Relaxed crystal structures

Fe3Ni (Fm-3m), relaxed in r2SCAN:
{"group": "Fm-3m", "cell": {"a": 5.699}, "sites": [["Fe", "4a", 0, 0, 0], ["Fe", "8c", 0.25, 0.25, 0.25], ["Ni", "4b", 0.5, 0.5, 0.5]]}

Fe3Ni (P4/mmm), relaxed in r2SCAN:
{"group": "P4/mmm", "cell": {"a": 2.851, "c": 5.691}, "sites": [["Fe", "1b", 0, 0, 0.5], ["Fe", "2h", 0.5, 0.5, 0.2507], ["Ni", "1a", 0, 0, 0]]}

NiRu3 (Fm-3m), relaxed in r2SCAN:
{"group": "Fm-3m", "cell": {"a": 5.965}, "sites": [["Ru", "4a", 0, 0, 0], ["Ru", "8c", 0.25, 0.25, 0.25], ["Ni", "4b", 0.5, 0.5, 0.5]]}

Ru3Pd (Fm-3m), relaxed in r2SCAN:
{"group": "Fm-3m", "cell": {"a": 6.118}, "sites": [["Ru", "4a", 0, 0, 0], ["Ru", "8c", 0.25, 0.25, 0.25], ["Pd", "4b", 0.5, 0.5, 0.5]]}
